Relaxed structures: Pm-3m ZrRu(111) on P4/nmm Bi2OS2(001)

5 cells of ZrRu(111) on 6 of Bi2OS2(001), with [1-21] along [100]; the film is strained by +3.0% and −0.9% in the plane and −1.0% along its normal. The learned potential PET-MAD placed the film on the substrate, for up to three pairs of terminations. DFT then relaxed up to 6 Å on each side of the interface, with the rest of the substrate held and the rest of the film rigid, and the same atoms of each slab alone.

The interface (48 Bi, 24 O, 35 Ru, 48 S and 35 Zr atoms), relaxed in r2SCAN+rVV10:
190
Lattice="-7.9017 0 0 -3.9508 -11.8525 0 0 0 53.76" pbc="T T F"
S -7.898 -9.873 7.243
S -3.947 -9.873 7.243
S -7.898 -5.922 7.243
S -3.947 -5.922 7.243
S -7.898 -1.971 7.243
S -3.947 -1.971 7.243
Bi -9.885 -11.851 7.586
Bi -5.934 -11.851 7.586
Bi -9.885 -7.9 7.586
Bi -5.934 -7.9 7.586
Bi -5.934 -3.949 7.586
Bi -1.984 -3.949 7.586
S -9.876 -11.851 10.072
S -5.926 -11.851 10.072
S -9.876 -7.9 10.072
S -5.926 -7.9 10.072
S -5.926 -3.949 10.072
S -1.975 -3.949 10.072
Bi -7.902 -9.877 11.406
Bi -3.951 -9.877 11.406
Bi -7.902 -5.926 11.406
Bi -3.951 -5.926 11.406
Bi -7.902 -1.975 11.406
Bi -3.951 -1.975 11.406
O -9.877 -9.877 12.661
O -5.926 -9.877 12.661
O -7.902 -7.902 12.661
O -3.951 -7.902 12.661
O -5.926 -5.926 12.661
O -1.975 -5.926 12.661
O -7.902 -3.951 12.661
O -3.951 -3.951 12.661
O -5.926 -1.975 12.661
O -1.975 -1.975 12.661
O -3.951 0 12.661
O 0 0 12.661
Bi -9.877 -7.902 13.916
Bi -5.926 -7.902 13.916
Bi -5.926 -3.951 13.916
Bi -1.975 -3.951 13.916
Bi -5.926 0 13.916
Bi -1.975 0 13.916
S -7.902 -9.877 15.268
S -3.951 -9.877 15.268
S -7.902 -5.926 15.268
S -3.951 -5.926 15.268
S -7.902 -1.975 15.268
S -3.951 -1.975 15.268
Bi -7.902 -9.877 17.771
Bi -3.951 -9.877 17.771
Bi -7.902 -5.926 17.771
Bi -3.951 -5.926 17.771
Bi -7.902 -1.975 17.771
Bi -3.951 -1.975 17.771
S -9.877 -7.902 18.133
S -5.926 -7.902 18.133
S -5.926 -3.951 18.133
S -1.975 -3.951 18.133
S -5.926 0 18.133
S -1.975 0 18.133
S -7.902 -9.877 21.11
S -3.951 -9.877 21.11
S -7.902 -5.926 21.11
S -3.951 -5.926 21.11
S -7.902 -1.975 21.11
S -3.951 -1.975 21.11
Bi -9.877 -7.902 21.471
Bi -5.926 -7.902 21.471
Bi -5.926 -3.951 21.471
Bi -1.975 -3.951 21.471
Bi -5.926 0 21.471
Bi -1.975 0 21.471
S -9.877 -7.902 23.975
S -5.926 -7.902 23.975
S -5.926 -3.951 23.975
S -1.975 -3.951 23.975
S -5.926 0 23.975
S -1.975 0 23.975
Bi -7.902 -9.877 25.326
Bi -3.951 -9.877 25.326
Bi -7.902 -5.926 25.326
Bi -3.951 -5.926 25.326
Bi -7.902 -1.975 25.326
Bi -3.951 -1.975 25.326
O -9.877 -9.877 26.581
O -5.926 -9.877 26.581
O -7.902 -7.902 26.581
O -3.951 -7.902 26.581
O -5.926 -5.926 26.581
O -1.975 -5.926 26.581
O -7.902 -3.951 26.581
O -3.951 -3.951 26.581
O -5.926 -1.975 26.581
O -1.975 -1.975 26.581
O -3.951 0 26.581
O 0 0 26.581
Bi -9.877 -7.902 27.836
Bi -5.926 -7.902 27.836
Bi -5.926 -3.951 27.836
Bi -1.975 -3.951 27.836
Bi -5.926 0 27.836
Bi -1.975 0 27.836
S -7.926 -9.887 29.103
S -3.946 -1.966 29.108
S -3.985 -9.908 29.208
S -3.941 -5.832 29.248
S -7.856 -5.987 29.281
S -7.944 -1.958 29.352
Bi -7.739 -9.653 31.548
Bi -3.117 -6.659 31.519
Bi -3.813 -2.425 31.529
Bi -4.714 -10.346 31.566
Bi -8.375 -5.321 31.705
Bi -0.842 -1.551 31.699
S -5.002 -0.119 32.218
S -5.561 -7.527 33.605
S -9.96 -8.448 34.117
S -6.018 -3.93 34.123
S -6.22 -10.906 34.247
S -2.234 -3.825 34.194
Zr -4.148 -5.538 34.419
Zr -7.924 -7.102 34.604
Zr -4.206 -9.541 34.698
Zr -8.074 -2.484 34.73
Zr -4.451 -0.224 34.752
Ru -1.419 -0.515 35.849
Ru -9.358 -9.932 35.863
Ru -9.23 -5.234 35.853
Ru -5.432 -2.397 35.861
Ru -5.413 -7.432 35.96
Zr -2.88 -2.702 36.494
Zr -6.781 -9.762 36.609
Zr -2.72 -7.401 36.631
Zr -6.661 -4.971 36.577
Zr -6.845 -0.242 36.71
Ru -4.163 -9.726 37.612
Ru -8.028 -7.394 37.618
Ru -4.109 -5.069 37.612
Ru -8.1 -2.678 37.599
Ru -4.175 -0.268 37.648
Zr -9.407 -9.752 38.528
Zr -9.394 -4.997 38.481
Zr -5.455 -2.65 38.51
Zr -1.566 -0.303 38.496
Zr -5.447 -7.389 38.587
Ru -2.847 -2.649 39.449
Ru -6.793 -9.762 39.461
Ru -2.816 -7.391 39.468
Ru -6.778 -5.018 39.458
Ru -6.811 -0.278 39.486
Zr -4.17 -9.763 40.373
Zr -8.12 -7.392 40.373
Zr -4.17 -5.022 40.373
Zr -8.12 -2.651 40.373
Zr -4.17 -0.281 40.373
Ru -9.437 -9.763 41.303
Ru -5.487 -7.392 41.303
Ru -9.437 -5.022 41.303
Ru -5.487 -2.651 41.303
Ru -1.536 -0.281 41.303
Zr -6.823 -9.762 42.256
Zr -2.872 -7.392 42.256
Zr -6.823 -5.021 42.256
Zr -2.872 -2.651 42.256
Zr -6.823 -0.28 42.256
Ru -4.203 -9.764 43.181
Ru -8.154 -7.394 43.181
Ru -4.203 -5.023 43.181
Ru -8.154 -2.652 43.181
Ru -4.203 -0.282 43.181
Zr -9.484 -9.764 44.104
Zr -5.533 -7.394 44.104
Zr -9.484 -5.023 44.104
Zr -5.533 -2.653 44.104
Zr -1.582 -0.282 44.104
Ru -6.849 -9.765 44.978
Ru -2.899 -7.394 44.978
Ru -6.849 -5.024 44.978
Ru -2.899 -2.653 44.978
Ru -6.849 -0.283 44.978
Zr -4.237 -9.768 45.972
Zr -8.187 -7.397 45.972
Zr -4.237 -5.027 45.972
Zr -8.188 -2.656 45.972
Zr -4.237 -0.286 45.972
Ru -9.516 -9.767 46.546
Ru -5.565 -7.396 46.546
Ru -9.516 -5.026 46.546
Ru -5.565 -2.655 46.546
Ru -1.614 -0.285 46.546

The strained slab of Pm-3m ZrRu(111) alone (35 Ru and 35 Zr atoms), relaxed in r2SCAN+rVV10:
70
Lattice="-7.9017 0 0 -3.9508 -11.8525 0 0 0 25.6" pbc="T T F"
Zr -4.086 -9.777 6.992
Zr -8.036 -7.407 6.992
Zr -4.086 -5.036 6.992
Zr -8.036 -2.666 6.992
Zr -4.086 -0.295 6.992
Ru -9.385 -9.773 7.909
Ru -5.434 -7.403 7.909
Ru -9.385 -5.032 7.909
Ru -5.434 -2.662 7.909
Ru -1.483 -0.291 7.909
Zr -6.748 -9.77 8.674
Zr -2.797 -7.4 8.674
Zr -6.748 -5.029 8.675
Zr -2.797 -2.659 8.674
Zr -6.748 -0.288 8.674
Ru -4.122 -9.769 9.619
Ru -8.073 -7.399 9.619
Ru -4.122 -5.028 9.619
Ru -8.073 -2.658 9.619
Ru -4.122 -0.287 9.619
Zr -9.403 -9.768 10.578
Zr -5.452 -7.397 10.578
Zr -9.403 -5.027 10.578
Zr -5.452 -2.656 10.578
Zr -1.501 -0.286 10.578
Ru -6.784 -9.768 11.52
Ru -2.833 -7.398 11.52
Ru -6.784 -5.027 11.52
Ru -2.833 -2.657 11.52
Ru -6.784 -0.286 11.52
Zr -4.165 -9.769 12.438
Zr -8.116 -7.399 12.438
Zr -4.165 -5.028 12.438
Zr -8.116 -2.658 12.438
Zr -4.165 -0.287 12.438
Ru -9.432 -9.769 13.368
Ru -5.482 -7.399 13.368
Ru -9.432 -5.028 13.368
Ru -5.482 -2.658 13.368
Ru -1.531 -0.287 13.368
Zr -6.818 -9.769 14.32
Zr -2.867 -7.399 14.32
Zr -6.818 -5.028 14.32
Zr -2.867 -2.658 14.32
Zr -6.818 -0.287 14.32
Ru -4.198 -9.771 15.246
Ru -8.149 -7.4 15.246
Ru -4.198 -5.03 15.246
Ru -8.149 -2.659 15.246
Ru -4.198 -0.289 15.246
Zr -9.479 -9.771 16.169
Zr -5.528 -7.401 16.169
Zr -9.479 -5.03 16.169
Zr -5.528 -2.66 16.169
Zr -1.577 -0.289 16.169
Ru -6.845 -9.771 17.042
Ru -2.894 -7.401 17.042
Ru -6.845 -5.03 17.042
Ru -2.894 -2.66 17.042
Ru -6.845 -0.289 17.042
Zr -4.232 -9.775 18.037
Zr -8.183 -7.404 18.037
Zr -4.232 -5.034 18.037
Zr -8.183 -2.663 18.037
Zr -4.232 -0.293 18.037
Ru -9.511 -9.774 18.61
Ru -5.56 -7.403 18.61
Ru -9.511 -5.033 18.61
Ru -5.56 -2.662 18.61
Ru -1.609 -0.292 18.61

The interface (48 Bi, 24 O, 35 Ru, 48 S and 35 Zr atoms), relaxed in r2SCAN+rVV10:
190
Lattice="-7.9017 0 0 -3.9508 -11.8525 0 0 0 51.84" pbc="T T F"
S -7.898 -9.873 6.659
S -3.947 -9.873 6.659
S -7.898 -5.922 6.659
S -3.947 -5.922 6.659
S -7.898 -1.971 6.659
S -3.947 -1.971 6.659
Bi -9.885 -11.851 7.002
Bi -5.934 -11.851 7.002
Bi -9.885 -7.9 7.002
Bi -5.934 -7.9 7.002
Bi -5.934 -3.949 7.002
Bi -1.984 -3.949 7.002
S -9.876 -11.851 9.488
S -5.926 -11.851 9.488
S -9.876 -7.9 9.488
S -5.926 -7.9 9.488
S -5.926 -3.949 9.488
S -1.975 -3.949 9.488
Bi -7.902 -9.877 10.822
Bi -3.951 -9.877 10.822
Bi -7.902 -5.926 10.822
Bi -3.951 -5.926 10.822
Bi -7.902 -1.975 10.822
Bi -3.951 -1.975 10.822
O -9.877 -9.877 12.077
O -5.926 -9.877 12.077
O -7.902 -7.902 12.077
O -3.951 -7.902 12.077
O -5.926 -5.926 12.077
O -1.975 -5.926 12.077
O -7.902 -3.951 12.077
O -3.951 -3.951 12.077
O -5.926 -1.975 12.077
O -1.975 -1.975 12.077
O -3.951 0 12.077
O 0 0 12.077
Bi -9.877 -7.902 13.332
Bi -5.926 -7.902 13.332
Bi -5.926 -3.951 13.332
Bi -1.975 -3.951 13.332
Bi -5.926 0 13.332
Bi -1.975 0 13.332
S -7.902 -9.877 14.683
S -3.951 -9.877 14.683
S -7.902 -5.926 14.683
S -3.951 -5.926 14.683
S -7.902 -1.975 14.683
S -3.951 -1.975 14.683
Bi -7.902 -9.877 17.187
Bi -3.951 -9.877 17.187
Bi -7.902 -5.926 17.187
Bi -3.951 -5.926 17.187
Bi -7.902 -1.975 17.187
Bi -3.951 -1.975 17.187
S -9.877 -7.902 17.548
S -5.926 -7.902 17.548
S -5.926 -3.951 17.548
S -1.975 -3.951 17.548
S -5.926 0 17.548
S -1.975 0 17.548
S -7.902 -9.877 20.526
S -3.951 -9.877 20.526
S -7.902 -5.926 20.526
S -3.951 -5.926 20.526
S -7.902 -1.975 20.526
S -3.951 -1.975 20.526
Bi -9.877 -7.902 20.887
Bi -5.926 -7.902 20.887
Bi -5.926 -3.951 20.887
Bi -1.975 -3.951 20.887
Bi -5.926 0 20.887
Bi -1.975 0 20.887
S -9.877 -7.902 23.391
S -5.926 -7.902 23.391
S -5.926 -3.951 23.391
S -1.975 -3.951 23.391
S -5.926 0 23.391
S -1.975 0 23.391
Bi -7.902 -9.877 24.742
Bi -3.951 -9.877 24.742
Bi -7.902 -5.926 24.742
Bi -3.951 -5.926 24.742
Bi -7.902 -1.975 24.742
Bi -3.951 -1.975 24.742
O -9.877 -9.877 25.997
O -5.926 -9.877 25.997
O -7.902 -7.902 25.997
O -3.951 -7.902 25.997
O -5.926 -5.926 25.997
O -1.975 -5.926 25.997
O -7.902 -3.951 25.997
O -3.951 -3.951 25.997
O -5.926 -1.975 25.997
O -1.975 -1.975 25.997
O -3.951 0 25.997
O 0 0 25.997
Bi -9.877 -7.902 27.252
Bi -5.926 -7.902 27.252
Bi -5.926 -3.951 27.252
Bi -1.975 -3.951 27.252
Bi -5.926 0 27.252
Bi -1.975 0 27.252
S -7.908 -1.983 28.634
S -7.876 -9.853 28.682
S -3.959 -9.879 28.669
S -3.947 -1.997 28.652
S -3.833 -5.938 28.949
S -7.782 -5.881 28.978
Bi -6.076 -10.32 30.612
Bi -2.143 -1.649 30.573
Bi -6.203 -1.986 30.662
Bi -10.114 -9.934 30.763
Bi -6.063 -6.581 30.934
Bi -2.116 -5.213 30.888
S -4.27 -0.035 31.796
S -7.653 -0.073 31.881
S -3.755 -8.204 32.12
S -3.96 -3.622 32.144
S -7.888 -8.194 32.153
S -7.76 -3.607 32.175
Ru -9.908 -7.079 33.413
Ru -5.971 -4.687 33.421
Ru -9.911 -11.754 33.518
Ru -6 -9.338 33.488
Ru -2.026 -2.461 33.493
Zr -7.092 -11.788 34.071
Zr -3.244 -9.521 34.203
Zr -7.165 -6.927 34.184
Zr -3.206 -4.833 34.186
Zr -7.187 -2.197 34.197
Ru -4.545 -11.792 35.23
Ru -8.513 -9.473 35.228
Ru -4.553 -7.032 35.215
Ru -8.499 -4.713 35.212
Ru -4.568 -2.27 35.225
Zr -5.898 -9.417 36.038
Zr -9.82 -7.098 36.04
Zr -5.868 -4.648 36.036
Zr -1.945 -2.326 36.035
Zr -9.775 -11.793 36.106
Ru -7.179 -11.801 37.021
Ru -3.263 -9.428 37.037
Ru -7.205 -7.049 37.028
Ru -3.251 -4.695 37.03
Ru -7.215 -2.313 37.028
Zr -4.585 -11.8 37.904
Zr -8.522 -9.426 37.908
Zr -4.579 -7.052 37.897
Zr -8.529 -4.694 37.897
Zr -4.571 -2.322 37.903
Ru -9.859 -11.803 38.861
Ru -5.908 -9.432 38.861
Ru -9.859 -7.062 38.861
Ru -5.908 -4.691 38.861
Ru -1.957 -2.321 38.861
Zr -7.225 -11.803 39.791
Zr -3.274 -9.432 39.791
Zr -7.225 -7.062 39.791
Zr -3.274 -4.691 39.791
Zr -7.225 -2.321 39.791
Ru -4.615 -11.805 40.736
Ru -8.566 -9.434 40.736
Ru -4.615 -7.064 40.736
Ru -8.566 -4.693 40.736
Ru -4.615 -2.323 40.736
Zr -9.891 -11.804 41.67
Zr -5.94 -9.433 41.67
Zr -9.891 -7.063 41.67
Zr -5.94 -4.692 41.67
Zr -1.989 -2.322 41.67
Ru -7.273 -11.806 42.618
Ru -3.322 -9.435 42.618
Ru -7.273 -7.065 42.618
Ru -3.322 -4.694 42.618
Ru -7.273 -2.324 42.618
Zr -4.649 -11.805 43.578
Zr -8.6 -9.435 43.578
Zr -4.649 -7.064 43.578
Zr -8.6 -4.694 43.578
Zr -4.649 -2.323 43.578
Ru -9.914 -11.808 44.315
Ru -5.963 -9.438 44.315
Ru -9.914 -7.067 44.315
Ru -5.963 -4.697 44.315
Ru -2.012 -2.326 44.315
Zr -7.342 -11.803 45.248
Zr -3.391 -9.433 45.248
Zr -7.342 -7.062 45.248
Zr -3.391 -4.692 45.248
Zr -7.342 -2.321 45.248

The strained slab of Pm-3m ZrRu(111) alone (35 Ru and 35 Zr atoms), relaxed in r2SCAN+rVV10:
70
Lattice="-7.9017 0 0 -3.9508 -11.8525 0 0 0 25.6" pbc="T T F"
Ru -9.871 -11.826 6.974
Ru -5.923 -9.435 6.974
Ru -9.879 -7.085 6.974
Ru -5.914 -4.702 6.974
Ru -1.977 -2.329 6.974
Zr -7.207 -11.796 7.569
Zr -3.255 -9.435 7.569
Zr -7.206 -7.056 7.569
Zr -3.252 -4.69 7.569
Zr -7.205 -2.321 7.569
Ru -4.605 -11.804 8.537
Ru -8.556 -9.435 8.538
Ru -4.605 -7.063 8.538
Ru -8.555 -4.692 8.537
Ru -4.605 -2.323 8.538
Zr -9.866 -11.803 9.419
Zr -5.915 -9.429 9.418
Zr -9.866 -7.062 9.418
Zr -5.913 -4.69 9.419
Zr -1.965 -2.318 9.417
Ru -7.235 -11.798 10.367
Ru -3.284 -9.429 10.367
Ru -7.235 -7.057 10.367
Ru -3.283 -4.688 10.367
Ru -7.235 -2.317 10.367
Zr -4.616 -11.8 11.275
Zr -8.567 -9.43 11.276
Zr -4.616 -7.059 11.276
Zr -8.567 -4.689 11.275
Zr -4.615 -2.318 11.276
Ru -9.897 -11.8 12.227
Ru -5.946 -9.429 12.227
Ru -9.897 -7.059 12.227
Ru -5.946 -4.688 12.227
Ru -1.995 -2.318 12.227
Zr -7.263 -11.8 13.157
Zr -3.312 -9.429 13.157
Zr -7.263 -7.059 13.157
Zr -3.312 -4.688 13.157
Zr -7.263 -2.318 13.157
Ru -4.653 -11.802 14.102
Ru -8.604 -9.431 14.102
Ru -4.653 -7.061 14.102
Ru -8.604 -4.69 14.102
Ru -4.653 -2.32 14.102
Zr -9.929 -11.801 15.036
Zr -5.979 -9.43 15.036
Zr -9.929 -7.06 15.036
Zr -5.978 -4.689 15.036
Zr -2.028 -2.319 15.036
Ru -7.311 -11.802 15.984
Ru -3.36 -9.432 15.984
Ru -7.311 -7.062 15.984
Ru -3.36 -4.691 15.984
Ru -7.311 -2.321 15.984
Zr -4.687 -11.802 16.945
Zr -8.638 -9.431 16.945
Zr -4.687 -7.061 16.945
Zr -8.638 -4.69 16.945
Zr -4.687 -2.32 16.945
Ru -9.952 -11.805 17.681
Ru -6.001 -9.434 17.681
Ru -9.952 -7.064 17.681
Ru -6.001 -4.693 17.681
Ru -2.05 -2.323 17.681
Zr -7.38 -11.8 18.614
Zr -3.429 -9.43 18.614
Zr -7.38 -7.059 18.614
Zr -3.429 -4.689 18.614
Zr -7.38 -2.318 18.614
